Relaxed surfaces of Ca2Rh2Al (Immm)

Miller indices refer to the conventional cell with roughly a = 3.9 Å, b = 5.9 Å, c = 9.0 Å. A slab's termination, or an adsorbate's site, needn't be the most stable one. Unless it was free, the lattice is the bulk crystal's, which may come from another functional.

A (001) slab (2 Al, 4 Ca and 4 Rh atoms), relaxed in RPBE:
10
Lattice="3.9609 0 0 0 5.9351 0 0 0 23.2821" pbc="T T F"
Ca 0 0 7.703
Al 0 2.968 9.216
Rh 1.98 1.444 9.357
Rh 1.98 4.491 9.357
Ca 0 0 11.234
Ca 1.98 2.968 12.048
Rh 0 1.523 13.925
Rh 0 4.412 13.925
Al 1.98 0 14.066
Ca 1.98 2.968 15.579

A (001) slab with O added as an adsorbate (4 Al, 8 Ca, 1 O and 8 Rh atoms), relaxed in RPBE with the first 10 atoms held:
21
Lattice="3.9609 5.9351 0 -3.9609 5.9351 0 0 0 23.2821" pbc="T T F"
Ca 0 0 6.453
Ca 0 5.935 6.453
Al 0 2.968 7.966
Al 0 8.903 7.966
Rh -1.98 4.491 8.107
Rh 1.98 4.491 8.107
Rh -1.98 7.379 8.107
Rh 1.98 7.379 8.107
Ca 0 0 9.984
Ca 0 5.935 9.984
Ca -1.944 2.968 10.873
Ca 1.944 2.968 10.873
Rh 0 7.424 12.636
Rh 0 10.381 12.636
Al -1.98 5.935 12.756
Al 1.98 5.935 12.756
Rh 0 1.455 12.864
Rh 0 4.481 12.864
O 0 2.968 14.357
Ca -1.816 8.903 14.48
Ca 1.816 8.903 14.48

A (001) slab with O added as an adsorbate (4 Al, 8 Ca, 1 O and 8 Rh atoms), relaxed in RPBE with the first 10 atoms held:
21
Lattice="3.9609 5.9351 0 -3.9609 5.9351 0 0 0 23.2821" pbc="T T F"
Ca 0 0 6.453
Ca 0 5.935 6.453
Al 0 2.968 7.966
Al 0 8.903 7.966
Rh -1.98 4.491 8.107
Rh 1.98 4.491 8.107
Rh -1.98 7.379 8.107
Rh 1.98 7.379 8.107
Ca 0 0 9.984
Ca 0 5.935 9.984
Ca -1.98 2.988 10.82
Ca -1.98 8.885 10.819
Rh -0.087 1.575 12.586
Rh 0.087 4.358 12.588
Rh 0.087 7.51 12.586
Rh -0.087 10.293 12.588
Al -1.98 5.931 12.834
Al 1.98 5.934 12.833
Ca -1.98 3.675 14.563
Ca -1.98 8.191 14.558
O -1.98 5.934 14.682

A (001) slab with O2H added as an adsorbate (4 Al, 8 Ca, 1 H, 2 O and 8 Rh atoms), relaxed in RPBE with the first 10 atoms held:
23
Lattice="3.9609 5.9351 0 -3.9609 5.9351 0 0 0 23.2821" pbc="T T F"
Ca 0 0 6.453
Ca 0 5.935 6.453
Al 0 2.968 7.966
Al 0 8.903 7.966
Rh -1.98 4.491 8.107
Rh 1.98 4.491 8.107
Rh -1.98 7.379 8.107
Rh 1.98 7.379 8.107
Ca 0 0 9.984
Ca 0 5.935 9.984
Ca -1.953 8.901 10.811
Ca 1.952 8.904 10.823
Rh 0.009 1.513 12.546
Rh 0 4.406 12.562
Al 1.973 5.934 12.746
Rh -0.005 7.496 12.71
Rh -0.002 10.32 12.746
Al -1.975 5.93 12.772
Ca 1.798 2.977 14.501
Ca -1.8 2.942 14.583
H -0.228 0.857 15.191
O 0.031 2.677 15.938
O -0.63 1.327 15.974

A (001) slab with OH added as an adsorbate (4 Al, 8 Ca, 1 H, 1 O and 8 Rh atoms), relaxed in RPBE with the first 10 atoms held:
22
Lattice="3.9609 5.9351 0 -3.9609 5.9351 0 0 0 23.2821" pbc="T T F"
Ca 0 0 6.453
Ca 0 5.935 6.453
Al 0 2.968 7.966
Al 0 8.903 7.966
Rh -1.98 4.491 8.107
Rh 1.98 4.491 8.107
Rh -1.98 7.379 8.107
Rh 1.98 7.379 8.107
Ca 0 0 9.984
Ca 0 5.935 9.984
Ca -1.952 2.967 10.818
Ca 1.952 2.967 10.818
Rh 0 7.45 12.546
Rh 0 10.353 12.547
Rh 0 1.56 12.744
Rh 0 4.373 12.744
Al -1.98 5.934 12.772
Al 1.98 5.934 12.772
Ca -1.743 8.9 14.519
Ca 1.743 8.9 14.519
O 0 8.896 16.001
H 0 8.871 16.968

A (001) slab (2 Al, 4 Ca and 4 Rh atoms), relaxed in r2SCAN:
10
Lattice="3.9009 0 0 0 5.8368 0 0 0 23.1072" pbc="T T F"
Ca 0 0 7.679
Al 0 2.918 9.165
Rh 1.95 1.415 9.319
Rh 1.95 4.421 9.319
Ca 0 0 11.158
Ca 1.95 2.918 11.949
Rh 0 1.503 13.789
Rh 0 4.334 13.789
Al 1.95 0 13.942
Ca 1.95 2.918 15.428

A (001) slab with O added as an adsorbate (4 Al, 8 Ca, 1 O and 8 Rh atoms), relaxed in r2SCAN with the first 10 atoms held:
21
Lattice="3.9009 5.8368 0 -3.9009 5.8368 0 0 0 23.1072" pbc="T T F"
Ca 0 0 6.429
Ca 0 5.837 6.429
Al 0 2.918 7.915
Al 0 8.755 7.915
Rh -1.95 4.421 8.069
Rh 1.95 4.421 8.069
Rh -1.95 7.252 8.069
Rh 1.95 7.252 8.069
Ca 0 0 9.908
Ca 0 5.837 9.908
Ca -1.91 2.918 10.779
Ca 1.91 2.918 10.779
Rh 0 7.311 12.506
Rh 0 10.2 12.506
Al -1.95 5.837 12.639
Al 1.95 5.837 12.639
Rh 0 1.435 12.729
Rh 0 4.402 12.729
O 0 2.918 14.193
Ca -1.785 8.755 14.336
Ca 1.785 8.755 14.336

A (001) slab with O added as an adsorbate (4 Al, 8 Ca, 1 O and 8 Rh atoms), relaxed in r2SCAN with the first 10 atoms held:
21
Lattice="3.9009 5.8368 0 -3.9009 5.8368 0 0 0 23.1072" pbc="T T F"
Ca 0 0 6.429
Ca 0 5.837 6.429
Al 0 2.918 7.915
Al 0 8.755 7.915
Rh -1.95 4.421 8.069
Rh 1.95 4.421 8.069
Rh -1.95 7.252 8.069
Rh 1.95 7.252 8.069
Ca 0 0 9.908
Ca 0 5.837 9.908
Ca -1.95 2.927 10.725
Ca -1.95 8.745 10.726
Rh -0.088 1.553 12.454
Rh 0.085 4.282 12.455
Rh 0.088 7.39 12.454
Rh -0.085 10.119 12.455
Al -1.95 5.839 12.688
Al 1.95 5.834 12.719
Ca -1.95 3.62 14.402
Ca -1.95 8.062 14.398
O -1.95 5.841 14.502

A (001) slab with O2H added as an adsorbate (4 Al, 8 Ca, 1 H, 2 O and 8 Rh atoms), relaxed in r2SCAN with the first 10 atoms held:
23
Lattice="3.9009 5.8368 0 -3.9009 5.8368 0 0 0 23.1072" pbc="T T F"
Ca 0 0 6.429
Ca 0 5.837 6.429
Al 0 2.918 7.915
Al 0 8.755 7.915
Rh -1.95 4.421 8.069
Rh 1.95 4.421 8.069
Rh -1.95 7.252 8.069
Rh 1.95 7.252 8.069
Ca 0 0 9.908
Ca 0 5.837 9.908
Ca -1.925 2.914 10.71
Ca 1.924 2.92 10.722
Rh 0.01 7.332 12.412
Rh 0 10.161 12.43
Rh -0.005 1.546 12.572
Rh -0.003 4.306 12.607
Al -1.959 5.838 12.616
Al 1.957 5.832 12.652
Ca 1.776 8.774 14.344
Ca -1.777 8.728 14.42
H -0.231 6.645 14.911
O -0.631 7.092 15.699
O 0.038 8.407 15.728

A (001) slab with O added as an adsorbate (4 Al, 8 Ca, 1 O and 8 Rh atoms), relaxed in r2SCAN with the first 12 atoms held:
21
Lattice="3.9009 5.8368 0 -3.9009 5.8368 0 0 0 23.1072" pbc="T T F"
Ca 0 0 6.429
Ca 0 5.837 6.429
Al 0 2.918 7.915
Al 0 8.755 7.915
Rh -1.95 4.421 8.069
Rh 1.95 4.421 8.069
Rh -1.95 7.252 8.069
Rh 1.95 7.252 8.069
Ca 0 0 9.908
Ca 0 5.837 9.908
Ca -1.95 2.918 10.699
Ca 1.95 2.918 10.699
Rh 0 7.313 12.477
Rh 0 10.198 12.477
Al -1.95 5.837 12.614
Al 1.95 5.837 12.614
Rh 0 1.434 12.691
Rh 0 4.403 12.691
O 0 2.918 14.149
Ca -1.786 8.755 14.293
Ca 1.786 8.755 14.293

A (001) slab with OH added as an adsorbate (4 Al, 8 Ca, 1 H, 1 O and 8 Rh atoms), relaxed in r2SCAN with the first 12 atoms held:
22
Lattice="3.9009 5.8368 0 -3.9009 5.8368 0 0 0 23.1072" pbc="T T F"
Ca 0 0 6.429
Ca 0 5.837 6.429
Al 0 2.918 7.915
Al 0 8.755 7.915
Rh -1.95 4.421 8.069
Rh 1.95 4.421 8.069
Rh -1.95 7.252 8.069
Rh 1.95 7.252 8.069
Ca 0 0 9.908
Ca 0 5.837 9.908
Ca -1.95 2.918 10.699
Ca 1.95 2.918 10.699
Rh 0 1.495 12.406
Rh 0 4.343 12.408
Al -1.951 5.837 12.64
Al 1.951 5.837 12.64
Rh 0 7.383 12.587
Rh 0 10.129 12.587
Ca -1.718 2.918 14.342
Ca 1.718 2.918 14.342
O 0 2.906 15.793
H 0 2.891 16.752

A (001) slab (3 Al, 6 Ca and 6 Rh atoms), relaxed in r2SCAN:
15
Lattice="3.9009 0 0 0 5.8368 0 0 0 27.5942" pbc="T T F"
Ca 0 0 7.687
Al 0 2.918 9.188
Rh 1.95 1.421 9.333
Rh 1.95 4.416 9.333
Ca 0 0 11.128
Ca 1.95 2.918 11.97
Al 1.95 0 13.797
Rh 0 1.512 13.797
Rh 0 4.325 13.797
Ca 1.95 2.918 15.624
Ca 0 0 16.466
Rh 1.95 1.421 18.261
Rh 1.95 4.416 18.261
Al 0 2.918 18.406
Ca 0 0 19.907

A (112) slab (6 Al, 12 Ca and 12 Rh atoms), relaxed in r2SCAN:
30
Lattice="5.6969 0 0 -1.6545 6.8226 0 0 0 29.4332" pbc="T T F"
Ca 3.43 3.091 7.819
Rh -0.892 5.666 7.82
Al 0.738 1.208 8.26
Ca 1.917 6.206 8.333
Rh 0.573 3.585 8.826
Rh 2.27 1.468 10.129
Ca -0.902 5.634 10.545
Al 2.042 3.852 10.768
Ca 4.953 2.07 11.001
Rh 1.923 6.236 11.417
Rh 3.457 4.002 12.799
Ca 2.089 1.357 13.138
Al 3.339 6.394 13.415
Ca 0.57 4.603 13.651
Rh 4.888 1.957 14.029
Rh -0.917 6.546 15.404
Ca 3.401 3.9 15.782
Al 0.632 2.11 16.018
Ca 3.536 0.324 16.295
Rh 0.514 4.502 16.634
Rh 2.049 2.267 18.016
Ca -0.982 6.433 18.432
Al 1.929 4.651 18.665
Ca 4.873 2.869 18.888
Rh 3.355 0.212 19.304
Rh 3.398 4.918 20.608
Ca 2.054 2.297 21.1
Al 4.888 0.473 21.173
Rh 4.863 2.837 21.613
Ca 0.541 5.412 21.614

A (121) slab (6 Al, 12 Ca and 12 Rh atoms), relaxed in r2SCAN:
30
Lattice="5.6969 0 0 0.0356 7.9302 0 0 0 27.2342" pbc="T T F"
Ca 3.646 6.446 7.5
Al 5.111 1.393 8.112
Rh 3.712 3.407 8.096
Rh 0.702 7.28 8.242
Ca 0.767 4.325 8.301
Ca 2.254 1.35 9.669
Rh 2.24 6.298 10.173
Rh 5.197 2.368 10.348
Al 3.717 4.363 10.267
Ca 5.125 7.276 10.703
Ca 0.933 4.279 12.018
Rh 0.887 1.304 12.444
Al 2.347 7.223 12.471
Rh 3.807 5.222 12.556
Ca 3.754 2.225 12.931
Ca 5.288 7.151 14.303
Rh 5.234 4.154 14.678
Rh 2.422 0.141 14.791
Al 0.997 2.153 14.764
Ca 2.411 5.097 15.217
Ca 3.917 2.1 16.532
Rh 3.844 7.008 16.886
Al 5.325 5.013 16.967
Rh 1.105 3.078 17.061
Ca 1.055 0.096 17.565
Ca 2.578 5.051 18.933
Rh 2.643 2.096 18.993
Al 3.895 0.053 19.123
Rh 5.33 5.969 19.139
Ca 5.396 2.93 19.734

A (011) slab (3 Al, 6 Ca and 6 Rh atoms), relaxed in r2SCAN:
15
Lattice="3.9009 0 0 1.9505 5.3526 0 0 0 27.7357" pbc="T T F"
Ca 3.901 5.287 7.448
Rh 1.95 3.019 7.876
Al 3.901 2.172 9.002
Rh 1.95 1.327 10.259
Ca 1.95 4.43 10.402
Ca 3.901 2.088 12.404
Rh 3.901 5.152 12.598
Al 1.95 4.34 13.868
Rh 3.901 3.528 15.138
Ca 1.95 1.24 15.332
Ca 1.95 4.25 17.333
Rh 3.901 2.001 17.477
Al 1.95 1.156 18.734
Rh 3.901 0.309 19.86
Ca 3.901 3.394 20.287

A (015) slab (6 Al, 12 Ca and 12 Rh atoms), relaxed in r2SCAN:
30
Lattice="3.9009 0 0 1.9505 15.2663 0 0 0 25.3233" pbc="T T F"
Ca 3.901 0.833 7.728
Rh 1.95 5.395 8.148
Al 3.901 4.005 8.404
Rh 1.95 2.601 8.957
Ca 3.901 7.265 9.149
Ca 1.95 10.697 9.195
Rh 1.95 0.009 9.747
Al 1.95 13.81 10.049
Rh 3.901 12.388 10.533
Ca 1.95 4.88 10.973
Ca 3.901 1.856 11.12
Rh 3.901 9.618 11.126
Al 1.95 8.207 11.621
Rh 3.901 6.791 12.179
Ca 1.95 11.538 12.606
Ca 3.901 14.582 12.717
Rh 3.901 4.063 13.144
Al 1.95 2.647 13.702
Rh 3.901 1.236 14.197
Ca 3.901 8.998 14.204
Ca 1.95 5.974 14.351
Rh 1.95 13.732 14.79
Al 3.901 12.31 15.274
Rh 1.95 10.845 15.577
Ca 1.95 0.158 16.129
Ca 3.901 3.589 16.174
Rh 1.95 8.253 16.367
Al 3.901 6.849 16.919
Rh 1.95 5.46 17.175
Ca 3.901 10.021 17.595

A (116) slab (8 Al, 16 Ca and 16 Rh atoms), relaxed in r2SCAN:
40
Lattice="7.0204 0 0 -2.9925 10.7146 0 0 0 26.4385" pbc="T T F"
Ca 4.1 9.443 7.691
Rh 3.811 6.849 8.45
Al 1.54 7.583 8.514
Ca 4.744 1.703 8.909
Rh -0.771 8.105 9.041
Ca -0.846 5.277 9.375
Rh 1.737 9.729 9.589
Al -0.618 10.395 9.836
Ca 2.726 4.796 10.145
Rh 0.038 0.326 10.191
Rh 2.629 1.859 10.902
Ca 3.971 8.123 10.903
Al 0.284 2.587 11.015
Rh 4.978 3.298 11.364
Ca 0.487 7.745 11.613
Rh 0.468 4.798 12.088
Ca 4.821 0.331 12.217
Al 5.141 5.511 12.467
Rh 2.779 6.179 12.834
Ca -1.668 10.671 12.97
Ca 2.703 3.242 13.469
Rh -1.743 7.734 13.604
Al 2.915 8.402 13.972
Ca -0.793 2.868 14.221
Rh 0.568 9.115 14.35
Ca 0.548 6.168 14.825
Rh 3.078 10.615 15.075
Al 3.744 0.611 15.424
Rh 1.398 1.34 15.536
Ca 4.084 5.79 15.535
Rh 3.99 2.873 16.247
Ca -1.691 9.117 16.293
Al 1.653 3.518 16.602
Rh -0.702 4.184 16.85
Ca 1.881 8.636 17.064
Rh 1.806 5.808 17.398
Ca 6.304 1.495 17.529
Al -0.505 6.33 17.925
Rh 4.244 7.064 17.988
Ca 3.955 4.47 18.747

A (100) slab (6 Al, 12 Ca and 12 Rh atoms), relaxed in r2SCAN:
30
Lattice="5.8368 0 0 0 8.974 0 0 0 24.7723" pbc="T T F"
Ca 0 2.435 7.39
Ca 0 6.539 7.39
Al 2.918 4.487 7.617
Rh 1.53 0 7.77
Rh 4.307 0 7.77
Rh 1.336 4.487 9.366
Rh 4.501 4.487 9.366
Ca 2.918 1.782 9.459
Ca 2.918 7.192 9.459
Al 0 0 9.587
Al 2.918 4.487 11.295
Ca 0 2.668 11.397
Ca 0 6.306 11.397
Rh 1.51 0 11.535
Rh 4.327 0 11.535
Rh 1.408 4.487 13.237
Rh 4.428 4.487 13.237
Ca 2.918 1.819 13.376
Ca 2.918 7.155 13.376
Al 0 0 13.477
Al 2.918 4.487 15.186
Ca 0 2.705 15.313
Ca 0 6.269 15.313
Rh 1.582 0 15.406
Rh 4.254 0 15.406
Rh 1.389 4.487 17.002
Rh 4.448 4.487 17.002
Al 0 0 17.155
Ca 2.918 2.052 17.383
Ca 2.918 6.922 17.383

A (114) slab (6 Al, 12 Ca and 12 Rh atoms), relaxed in r2SCAN:
30
Lattice="7.0204 0 0 -0.825 7.8872 0 0 0 25.3611" pbc="T T F"
Ca 6.232 6.087 7.527
Rh 5.988 3.448 7.942
Al 3.716 4.167 8.168
Ca 1.304 1.751 8.626
Rh 1.405 4.611 8.732
Ca 4.882 1.161 9.277
Rh 3.971 6.132 9.533
Al 1.623 6.748 9.847
Rh -0.712 7.39 10.237
Ca 6.151 4.327 10.559
Ca 2.663 3.837 11.214
Rh 2.622 0.861 11.261
Al 0.266 1.475 11.711
Rh 4.937 2.087 12.182
Ca 4.02 6.99 12.326
Ca 0.526 6.461 13.035
Rh 0.433 3.477 13.179
Al 5.105 4.089 13.65
Ca 2.708 1.727 14.147
Rh 2.748 4.703 14.1
Ca 6.24 1.237 14.802
Rh 5.258 6.061 15.124
Al 2.923 6.703 15.515
Rh 0.574 7.32 15.828
Ca 0.488 4.403 16.084
Rh 3.965 0.953 16.629
Ca 4.067 3.813 16.735
Al 1.654 1.397 17.193
Rh 6.402 2.116 17.419
Ca 5.334 7.364 17.834
